Relaxed structures from a DFT study of the 180° domain wall on (11-20) in wurtzite Ga0.625Sc0.375N

They can include metastable forms and reference structures, such as a clean host or a free molecule. Learned potentials proposed many of the starting structures, and made any amorphous part.

The alloy with the wall at one place (75 Ga, 120 N and 45 Sc atoms), relaxed in r2SCAN+rVV10:
240
Lattice="10.3443 0 0 0 11.497 0 -0.0064 2.7823 24.9777" pbc="T T T"
N 0.259 4.947 0.695
N 0.255 10.711 0.725
Ga 10.037 8.873 0.801
N 2.959 3.035 0.865
Sc 5.057 3.137 0.87
Ga 9.899 3.169 0.877
Sc 2.391 5.02 0.862
Ga 7.359 5.05 0.895
N 5.295 5.189 0.852
N 2.862 8.914 0.875
Ga 4.854 8.891 0.912
N 8.056 8.854 0.921
Ga 2.263 10.763 0.887
Sc 7.524 10.801 0.864
N 7.824 3.183 0.98
N 5.412 10.739 1.017
Sc 10.153 0.394 2.418
N 0.255 7.944 2.389
N 2.755 0.308 2.485
N 8.111 0.434 2.5
Ga 2.253 2.244 2.483
N 0.296 2.432 2.53
N 8.044 5.868 2.49
Sc 10.107 5.925 2.457
Ga 4.763 6.031 2.505
N 5.374 7.868 2.46
Ga 2.211 7.968 2.474
Ga 4.769 11.775 2.534
N 5.457 2.086 2.625
Ga 7.407 2.219 2.628
Sc 7.453 7.849 2.565
N 2.771 6.081 2.652
N 5.467 4.947 3.974
Ga 4.818 3.112 4.128
N 2.861 3.161 4.128
Ga 7.415 5 4.11
Sc 4.777 8.939 4.133
N 2.653 8.958 4.141
N 0.257 10.884 4.137
Ga 2.22 10.883 4.135
N 8.042 3.147 4.243
Ga 10.005 3.218 4.23
Ga 2.22 5.024 4.242
Sc 10.117 8.888 4.202
N 5.35 10.921 4.164
Sc 7.443 10.897 4.173
N 0.274 5.062 4.301
N 8.009 8.903 4.274
N 7.973 6.042 5.706
N 2.8 11.88 5.718
Ga 4.782 11.885 5.736
N 5.423 2.245 5.781
Ga 7.393 2.203 5.85
N 0.32 2.349 5.849
Ga 2.25 2.272 5.783
Sc 4.912 5.887 5.753
N 5.425 7.878 5.777
Ga 7.413 7.923 5.83
N 2.829 5.848 5.887
Ga 9.957 6.001 5.863
Sc 2.256 7.842 5.905
N 8.012 11.85 5.902
Sc 10.086 11.84 5.859
N 0.19 7.848 5.982
N 5.386 10.879 7.285
Ga 4.794 3.162 7.396
Ga 7.371 10.835 7.41
N 8.1 3.037 7.456
N 2.838 3.149 7.464
Ga 10.037 3.166 7.512
Ga 2.164 4.998 7.514
N 5.501 4.957 7.471
Sc 7.55 5.029 7.496
N 0.164 5.067 7.533
Sc 4.967 8.871 7.52
N 7.917 8.89 7.534
N 0.273 10.677 7.502
Sc 2.361 10.796 7.492
N 2.899 8.797 7.619
Ga 9.932 8.841 7.558
N 5.423 2.276 8.949
Ga 7.394 2.232 9.038
Ga 2.308 2.196 9.101
N 0.319 2.283 9.137
N 2.711 5.951 9.136
Sc 4.84 6.009 9.136
Ga 2.193 7.822 9.149
N 0.195 7.892 9.149
Sc 5.102 11.805 9.094
N 7.791 11.797 9.071
Sc 9.976 11.796 9.104
Ga 10.024 6.043 9.17
N 8.017 6.061 9.228
Ga 7.426 7.874 9.2
N 2.927 11.865 9.161
N 5.443 7.952 9.277
N 7.485 3.228 10.723
Sc 5.362 3.156 10.8
N 10.009 10.665 10.813
Ga 0.403 3.231 10.863
N 2.427 3.161 10.853
Ga 8.127 5.039 10.888
Ga 2.859 5.056 10.891
N 4.827 5.092 10.946
N 10.134 5.065 10.88
N 2.267 8.737 10.861
Ga 0.274 8.824 10.889
Sc 2.946 10.717 10.872
N 5.118 10.732 10.944
Sc 7.839 10.694 10.855
N 7.507 8.682 10.953
Ga 5.526 8.835 10.985
N 4.904 2.04 12.509
Ga 2.925 2.164 12.477
Sc 8.065 2.297 12.481
N 10.14 2.317 12.485
N 7.572 5.9 12.532
Ga 0.351 5.989 12.52
N 2.317 5.973 12.537
Ga 8.144 7.778 12.512
N 10.083 7.849 12.517
Ga 2.875 7.877 12.473
Sc 0.24 11.753 12.477
N 2.322 11.825 12.484
N 7.53 11.824 12.528
Sc 5.484 6.056 12.588
N 4.809 8.028 12.556
Ga 5.553 11.728 12.564
N 2.275 8.867 14.034
N 2.366 3.114 14.121
N 7.455 8.722 14.066
Ga 0.336 8.827 14.126
Sc 5.415 3.093 14.237
Ga 0.374 3.191 14.152
Ga 2.904 5.001 14.172
Ga 8.135 5.003 14.182
N 10.104 5.062 14.162
Ga 5.512 8.841 14.159
Sc 7.94 10.732 14.198
N 10.037 10.668 14.164
Sc 2.951 10.832 14.173
N 5.113 10.79 14.246
N 7.486 3.165 14.282
N 4.829 5.06 14.27
N 7.449 5.931 15.742
N 4.935 7.847 15.735
Ga 2.901 2.196 15.806
N 10.048 2.337 15.798
N 2.304 5.84 15.808
Ga 0.369 5.944 15.811
Ga 5.497 5.971 15.823
Sc 2.817 7.829 15.755
Sc 8.116 7.87 15.823
N 10.231 7.857 15.811
Sc 0.194 11.779 15.831
N 2.259 11.856 15.832
Ga 8.099 2.213 15.873
Ga 5.57 11.772 15.915
N 4.862 2.093 15.951
N 7.574 11.799 15.973
N 2.284 3.21 17.333
Ga 0.349 3.236 17.409
N 4.883 10.814 17.446
N 7.451 3.03 17.511
Ga 5.501 3.118 17.483
Ga 2.946 5.029 17.459
N 4.937 5.029 17.481
Sc 8.035 5.009 17.487
N 10.111 5.099 17.462
Ga 0.355 8.765 17.519
N 2.32 8.761 17.536
Sc 5.467 8.837 17.47
N 10.151 10.638 17.528
Sc 2.803 10.78 17.529
Ga 8.159 10.761 17.547
N 7.56 8.892 17.595
Sc 2.819 2.235 19.084
Ga 8.154 2.193 19.113
N 4.883 2.271 19.092
N 10.138 2.287 19.056
Ga 0.363 5.969 19.113
N 2.318 5.953 19.129
Ga 5.488 5.975 19.142
Ga 2.903 7.823 19.123
N 4.835 7.78 19.109
Sc 5.501 11.805 19.14
N 7.652 11.797 19.117
N 7.442 6.031 19.194
Ga 8.124 7.87 19.203
N 10.095 7.85 19.168
Sc 0.245 11.73 19.235
N 2.339 11.725 19.309
Ga 0.317 3.174 20.724
Ga 8.108 5.028 20.732
N 10.052 5.011 20.691
N 2.35 8.828 20.709
N 7.6 3.112 20.762
Sc 5.493 3.159 20.823
N 2.269 3.261 20.769
Ga 2.915 5.075 20.807
N 4.869 5.159 20.8
Sc 5.44 8.74 20.836
Ga 0.372 8.82 20.79
Ga 2.942 10.7 20.848
Sc 8.05 10.711 20.831
N 7.515 8.713 20.851
N 4.932 10.748 20.867
N 10.106 10.664 20.926
N 7.56 5.974 22.349
Ga 5.562 6.011 22.413
N 7.446 11.813 22.443
N 4.764 13.483 22.365
Sc 2.715 13.571 22.407
Ga 8.141 13.627 22.4
N 10.18 13.598 22.405
N 2.297 5.82 22.537
Sc 0.219 5.87 22.531
Sc 2.821 7.837 22.491
Ga 8.149 7.831 22.463
N 10.149 7.918 22.454
N 2.291 11.54 22.491
Ga 0.35 11.61 22.508
Ga 5.496 11.71 22.468
N 4.882 7.816 22.593
N 7.373 2.94 23.968
N 5.079 4.982 23.982
Sc 5.258 2.938 24.104
Ga 0.35 3.051 24.086
Ga 3.003 4.937 24.115
Sc 7.836 4.915 24.12
N 7.469 8.656 24.102
Ga 5.476 8.842 24.107
Ga 0.356 8.859 24.08
N 2.336 8.945 24.137
Ga 2.948 10.737 24.113
N 4.984 10.746 24.118
Sc 7.969 10.677 24.108
N 10.08 10.688 24.091
N 2.444 3.082 24.213
N 9.967 4.824 24.246

The alloy with the wall at one place (75 Ga, 120 N and 45 Sc atoms), relaxed in r2SCAN+rVV10:
240
Lattice="10.3443 0 0 0 11.497 0 -0.0064 2.7823 24.9777" pbc="T T T"
N 0.261 4.946 0.701
N 0.256 10.711 0.731
Ga 10.037 8.874 0.809
N 2.961 3.034 0.872
Sc 5.059 3.135 0.88
Ga 9.9 3.168 0.883
Sc 2.393 5.02 0.868
Ga 7.359 5.048 0.901
N 5.295 5.188 0.86
N 2.864 8.914 0.883
Ga 4.855 8.891 0.92
N 8.056 8.854 0.927
Ga 2.264 10.764 0.891
Sc 7.523 10.801 0.873
N 7.822 3.181 0.986
N 5.412 10.74 1.026
Sc 10.151 0.393 2.425
N 0.256 7.945 2.396
N 2.755 0.308 2.49
N 8.11 0.432 2.51
Ga 2.254 2.243 2.49
N 0.297 2.429 2.533
N 8.045 5.865 2.496
Sc 10.109 5.924 2.463
Ga 4.764 6.029 2.514
N 5.375 7.867 2.468
Ga 2.211 7.968 2.482
Ga 4.769 11.775 2.546
N 5.455 2.086 2.64
Ga 7.406 2.216 2.635
Sc 7.456 7.848 2.571
N 2.773 6.081 2.659
N 5.467 4.946 3.986
Ga 4.816 3.111 4.145
N 2.861 3.16 4.135
Ga 7.417 4.996 4.115
Sc 4.777 8.938 4.141
N 0.254 10.886 4.148
Ga 2.216 10.884 4.137
N 8.041 3.142 4.246
Ga 10.006 3.215 4.232
Ga 2.222 5.022 4.248
Sc 10.124 8.887 4.211
N 2.651 8.958 4.151
N 5.35 10.918 4.178
Sc 7.443 10.891 4.184
N 0.276 5.059 4.306
N 8.016 8.898 4.279
N 7.975 6.038 5.712
N 2.806 11.882 5.712
N 5.414 2.247 5.806
N 0.325 2.346 5.847
Ga 2.257 2.273 5.795
Sc 4.921 5.887 5.768
N 5.43 7.881 5.786
Ga 7.421 7.923 5.838
Ga 4.787 11.881 5.752
Ga 7.384 2.199 5.854
N 2.837 5.844 5.892
Ga 9.962 5.994 5.872
Sc 2.268 7.835 5.915
N 7.991 11.843 5.918
Sc 10.061 11.844 5.866
N 0.202 7.838 5.989
N 5.383 10.888 7.322
N 8.088 3.025 7.449
Ga 4.809 3.158 7.438
Ga 7.373 10.838 7.447
N 2.84 3.147 7.48
Ga 10.022 3.158 7.494
Ga 2.169 4.999 7.519
N 5.507 4.963 7.492
Sc 7.562 5.024 7.5
N 0.158 5.063 7.544
Sc 4.987 8.872 7.532
N 7.932 8.887 7.529
N 0.254 10.673 7.492
Sc 2.335 10.786 7.454
N 2.917 8.793 7.631
Ga 9.949 8.826 7.559
N 5.489 2.282 9.01
Ga 2.227 2.244 9.127
Ga 7.426 2.203 9.06
N 0.279 2.276 9.141
Sc 4.939 11.824 9.101
N 7.846 11.755 9.12
N 2.84 11.893 9.113
N 2.751 5.927 9.151
Sc 4.861 5.99 9.169
Ga 9.993 6.032 9.198
N 8.034 6.078 9.236
Ga 2.212 7.82 9.174
N 0.248 7.886 9.175
Ga 7.446 7.919 9.224
Sc 10.003 11.733 9.155
N 5.519 7.961 9.306
N 8.042 3.222 10.623
Ga 9.998 3.24 10.733
Sc 4.877 3.106 10.797
N 2.772 3.174 10.791
Ga 2.186 5.041 10.819
N 0.23 5.097 10.821
Ga 7.437 5.071 10.794
N 2.86 8.644 10.81
N 8.09 8.754 10.844
Ga 10.028 8.791 10.832
N 0.334 10.63 10.761
Sc 2.435 10.713 10.779
N 5.507 5.034 10.857
Ga 4.791 8.814 10.877
N 5.214 10.732 10.905
Sc 7.369 10.704 10.861
N 5.553 2.02 12.415
Sc 7.699 2.197 12.425
N 0.132 2.342 12.435
Ga 2.177 2.261 12.391
Ga 9.975 6.004 12.449
N 0.227 7.834 12.449
Ga 2.207 7.772 12.4
Ga 7.438 7.825 12.416
N 8.186 11.729 12.4
N 2.78 5.926 12.461
N 7.965 5.943 12.467
Sc 4.896 6.044 12.528
N 5.46 8.011 12.467
Sc 10.278 11.726 12.459
Ga 4.819 11.772 12.492
N 2.706 11.897 12.483
N 2.336 8.827 14.03
N 2.337 3.123 14.146
N 7.539 8.784 14.099
Sc 5.42 3.065 14.219
Ga 0.312 3.243 14.196
Ga 2.893 4.973 14.192
Ga 8.072 4.99 14.21
N 10.063 5.077 14.189
Ga 0.342 8.816 14.167
Ga 5.53 8.902 14.167
N 10.139 10.656 14.223
Sc 2.85 10.806 14.223
N 5.043 10.813 14.218
Sc 7.995 10.754 14.178
N 7.504 3.149 14.282
N 4.857 5.021 14.306
Sc 2.851 7.822 15.748
N 4.964 7.86 15.713
Ga 2.899 2.2 15.809
N 10.031 2.351 15.817
N 2.303 5.843 15.803
N 7.443 5.941 15.752
Ga 0.368 5.953 15.812
Ga 5.507 5.975 15.821
Sc 8.123 7.881 15.827
N 10.235 7.855 15.826
N 4.857 2.091 15.945
Ga 8.088 2.215 15.883
Sc 0.194 11.799 15.878
Ga 5.554 11.772 15.893
N 2.247 11.873 15.885
N 7.567 11.799 15.959
N 2.284 3.22 17.336
Ga 0.349 3.248 17.422
N 4.893 10.814 17.439
N 7.442 3.037 17.518
Ga 5.493 3.123 17.48
Ga 2.946 5.035 17.463
N 4.935 5.038 17.486
Sc 8.035 5.015 17.494
N 10.111 5.108 17.468
Ga 0.362 8.77 17.528
N 2.325 8.762 17.53
Sc 5.474 8.838 17.47
Ga 8.149 10.764 17.548
N 7.562 8.894 17.605
N 10.141 10.638 17.553
Sc 2.812 10.779 17.552
Sc 2.817 2.239 19.085
Ga 8.15 2.198 19.117
N 4.879 2.275 19.091
N 10.137 2.29 19.062
Ga 0.363 5.974 19.12
N 2.319 5.958 19.133
Ga 5.488 5.978 19.146
Ga 2.905 7.828 19.125
N 4.836 7.784 19.109
Sc 5.501 11.808 19.139
N 7.647 11.803 19.119
N 7.443 6.035 19.201
Ga 8.127 7.874 19.211
N 10.098 7.854 19.175
Sc 0.247 11.733 19.251
N 2.341 11.728 19.326
Ga 0.317 3.176 20.732
Ga 8.108 5.03 20.739
N 10.052 5.014 20.697
N 2.352 8.831 20.713
N 7.599 3.115 20.768
Sc 5.491 3.161 20.824
N 2.269 3.265 20.772
Ga 2.915 5.079 20.811
N 4.87 5.162 20.805
Sc 5.441 8.741 20.84
Ga 0.373 8.823 20.798
Sc 8.046 10.714 20.834
N 7.516 8.715 20.859
Ga 2.946 10.701 20.859
N 10.103 10.665 20.938
N 4.936 10.75 20.87
Ga 5.562 6.013 22.42
N 7.56 5.976 22.355
N 7.447 11.814 22.448
N 4.765 13.485 22.369
Sc 2.715 13.572 22.41
Ga 8.14 13.629 22.406
N 10.18 13.599 22.411
N 2.299 5.821 22.543
Sc 0.22 5.871 22.537
Sc 2.822 7.839 22.497
Ga 8.15 7.833 22.47
N 10.15 7.919 22.461
N 2.292 11.541 22.501
Ga 0.35 11.611 22.517
Ga 5.497 11.712 22.473
N 4.883 7.818 22.598
N 7.373 2.939 23.975
N 5.081 4.983 23.989
Sc 5.258 2.938 24.11
Ga 0.351 3.052 24.093
Ga 3.004 4.938 24.121
Sc 7.836 4.914 24.125
N 7.469 8.656 24.11
Ga 5.476 8.843 24.115
Ga 0.357 8.859 24.088
N 2.338 8.945 24.144
Ga 2.95 10.738 24.122
N 4.986 10.747 24.125
Sc 7.97 10.678 24.113
N 10.081 10.689 24.099
N 2.446 3.083 24.217
N 9.967 4.825 24.251

The alloy with the wall at one place (75 Ga, 120 N and 45 Sc atoms), relaxed in r2SCAN+rVV10:
240
Lattice="10.3443 0 0 0 11.497 0 -0.0064 2.7823 24.9777" pbc="T T T"
N 0.261 4.947 0.701
N 0.256 10.712 0.73
Ga 10.037 8.874 0.806
N 2.961 3.034 0.871
Sc 5.058 3.135 0.881
Ga 9.9 3.169 0.882
Sc 2.393 5.02 0.869
Ga 7.359 5.048 0.902
N 5.295 5.188 0.861
N 2.864 8.914 0.882
Ga 4.855 8.891 0.92
N 8.056 8.854 0.925
Ga 2.264 10.764 0.89
Sc 7.524 10.801 0.871
N 7.822 3.181 0.987
N 5.412 10.741 1.027
Sc 10.15 0.393 2.423
N 0.256 7.945 2.394
N 2.755 0.308 2.488
N 8.109 0.432 2.51
Ga 2.253 2.243 2.489
N 0.296 2.43 2.533
N 8.044 5.866 2.498
Sc 10.108 5.924 2.463
Ga 4.763 6.03 2.516
N 5.375 7.868 2.47
Ga 2.211 7.968 2.481
Ga 4.769 11.775 2.547
N 5.455 2.087 2.642
Ga 7.405 2.217 2.635
Sc 7.455 7.848 2.57
N 2.772 6.081 2.659
N 5.466 4.947 3.989
Ga 4.814 3.112 4.147
N 2.859 3.16 4.136
Ga 7.415 4.997 4.116
Sc 4.776 8.938 4.143
N 0.253 10.886 4.144
Ga 2.216 10.885 4.135
N 8.039 3.143 4.248
Ga 10.004 3.216 4.232
Ga 2.221 5.022 4.247
Sc 10.124 8.887 4.21
N 2.65 8.958 4.15
N 5.349 10.919 4.18
Sc 7.442 10.892 4.184
N 0.275 5.059 4.306
N 8.016 8.899 4.279
N 7.973 6.039 5.713
N 2.805 11.883 5.709
N 5.412 2.249 5.809
N 0.321 2.346 5.848
Ga 2.253 2.273 5.795
Sc 4.92 5.888 5.771
N 5.43 7.883 5.79
Ga 7.421 7.924 5.839
Ga 4.786 11.883 5.754
Ga 7.381 2.201 5.856
N 2.837 5.843 5.891
Ga 9.96 5.994 5.871
Sc 2.269 7.834 5.914
N 7.989 11.844 5.919
Sc 10.059 11.844 5.862
N 0.202 7.837 5.987
N 5.38 10.893 7.329
Ga 4.802 3.159 7.441
Sc 2.335 10.782 7.447
Ga 7.37 10.841 7.448
N 8.082 3.028 7.453
N 2.834 3.144 7.481
Ga 10.017 3.16 7.495
Ga 2.168 4.997 7.517
N 5.504 4.964 7.498
Sc 7.559 5.026 7.502
N 0.156 5.063 7.543
Sc 4.99 8.873 7.537
N 7.931 8.887 7.532
N 0.255 10.669 7.484
N 2.92 8.791 7.627
Ga 9.95 8.824 7.557
N 5.478 2.29 9.021
Ga 2.215 2.245 9.134
Ga 7.417 2.212 9.065
N 0.266 2.278 9.142
N 2.754 5.923 9.147
Sc 10.001 11.74 9.14
Sc 4.924 11.828 9.109
N 7.847 11.766 9.12
N 2.825 11.888 9.11
Sc 4.864 5.993 9.177
Ga 9.992 6.025 9.201
N 8.032 6.071 9.243
Ga 2.223 7.817 9.174
N 0.256 7.88 9.172
Ga 7.451 7.914 9.229
N 5.524 7.962 9.313
N 8.029 3.216 10.643
Ga 9.989 3.229 10.745
Sc 4.846 3.125 10.794
N 2.747 3.169 10.791
Ga 2.172 5.037 10.806
N 0.216 5.092 10.822
Ga 7.441 5.08 10.811
N 2.876 8.636 10.809
N 8.101 8.744 10.843
Ga 10.036 8.781 10.823
N 0.296 10.64 10.76
Sc 2.403 10.71 10.77
Sc 7.373 10.691 10.839
N 5.503 5.058 10.884
Ga 4.812 8.815 10.887
N 5.226 10.732 10.904
N 5.504 2.018 12.419
Sc 7.575 2.168 12.41
Ga 2.156 2.273 12.44
Ga 2.21 7.793 12.422
N 2.733 11.905 12.442
N 0.15 2.329 12.454
N 2.764 5.915 12.461
N 8.008 5.954 12.489
Ga 9.979 5.981 12.482
Sc 4.845 6.067 12.543
N 0.27 7.835 12.457
Ga 7.475 7.86 12.465
N 5.541 8.043 12.509
N 8.108 11.691 12.458
Sc 10.179 11.712 12.463
Ga 4.745 11.76 12.494
N 2.861 8.79 13.933
N 8.111 8.794 14.028
N 2.832 3.114 14.051
Sc 4.974 3.083 14.134
Ga 9.931 3.242 14.119
Ga 2.224 4.932 14.066
Ga 7.399 5.04 14.111
N 0.218 5.054 14.097
Ga 10.1 8.816 14.063
Ga 4.823 8.872 14.078
N 0.314 10.644 14.139
Sc 7.421 10.726 14.113
N 7.889 3.171 14.202
N 5.421 5.064 14.209
Sc 2.45 10.802 14.158
N 5.223 10.814 14.186
N 4.95 7.858 15.742
Ga 2.88 2.203 15.804
N 10.016 2.326 15.837
N 2.352 5.826 15.797
Ga 0.368 5.96 15.841
N 7.509 5.974 15.793
Sc 2.778 7.806 15.76
N 10.307 7.864 15.818
N 4.891 2.11 15.948
Ga 8.055 2.179 15.913
Ga 5.509 6.019 15.871
Sc 8.157 7.885 15.864
Sc 0.143 11.782 15.85
Ga 5.503 11.79 15.91
N 7.581 11.763 15.923
N 2.219 11.906 15.91
N 2.288 3.224 17.326
Ga 0.356 3.235 17.405
N 4.888 10.829 17.445
N 7.436 3.031 17.515
Ga 5.496 3.129 17.481
Ga 2.956 5.032 17.452
N 4.942 5.036 17.485
Sc 8.057 5.006 17.494
N 10.13 5.099 17.472
Ga 0.373 8.781 17.534
N 2.327 8.782 17.545
Sc 5.463 8.848 17.467
N 10.122 10.632 17.539
Sc 2.81 10.798 17.542
Ga 8.139 10.756 17.545
N 7.551 8.9 17.62
Sc 2.814 2.242 19.08
Ga 8.155 2.197 19.118
N 4.876 2.282 19.092
N 10.14 2.291 19.059
Ga 0.374 5.975 19.123
N 2.327 5.96 19.128
Ga 5.495 5.983 19.148
Ga 2.91 7.832 19.127
N 4.841 7.787 19.111
Sc 5.497 11.816 19.147
N 7.642 11.807 19.109
N 7.45 6.033 19.198
Ga 8.127 7.874 19.215
N 10.099 7.854 19.174
Sc 0.247 11.732 19.236
N 2.34 11.733 19.327
Ga 0.32 3.177 20.728
Ga 8.112 5.032 20.739
N 10.056 5.014 20.696
N 2.353 8.831 20.717
N 7.6 3.116 20.765
Sc 5.491 3.164 20.825
N 2.272 3.267 20.769
Ga 2.918 5.081 20.809
N 4.873 5.165 20.805
Sc 5.443 8.743 20.842
Ga 0.374 8.824 20.797
Sc 8.047 10.716 20.827
N 7.518 8.717 20.863
Ga 2.944 10.703 20.857
N 10.104 10.669 20.929
N 4.935 10.75 20.871
Ga 5.564 6.014 22.42
N 7.562 5.976 22.355
N 7.448 11.814 22.442
N 4.766 13.485 22.369
Sc 2.716 13.573 22.407
Ga 8.141 13.629 22.403
N 10.181 13.601 22.409
N 2.3 5.822 22.541
Sc 0.222 5.872 22.537
Sc 2.824 7.839 22.498
Ga 8.152 7.834 22.473
N 10.152 7.921 22.46
N 2.292 11.542 22.5
Ga 0.35 11.612 22.512
Ga 5.498 11.713 22.473
N 4.885 7.819 22.6
N 7.373 2.938 23.974
N 5.082 4.983 23.989
Sc 5.258 2.938 24.11
Ga 0.351 3.052 24.09
Ga 3.005 4.938 24.12
Sc 7.836 4.914 24.125
N 7.47 8.657 24.112
Ga 5.477 8.844 24.116
Ga 0.358 8.861 24.087
N 2.338 8.947 24.146
Ga 2.95 10.739 24.121
N 4.987 10.748 24.125
Sc 7.97 10.678 24.11
N 10.081 10.69 24.095
N 2.447 3.083 24.215
N 9.967 4.825 24.251
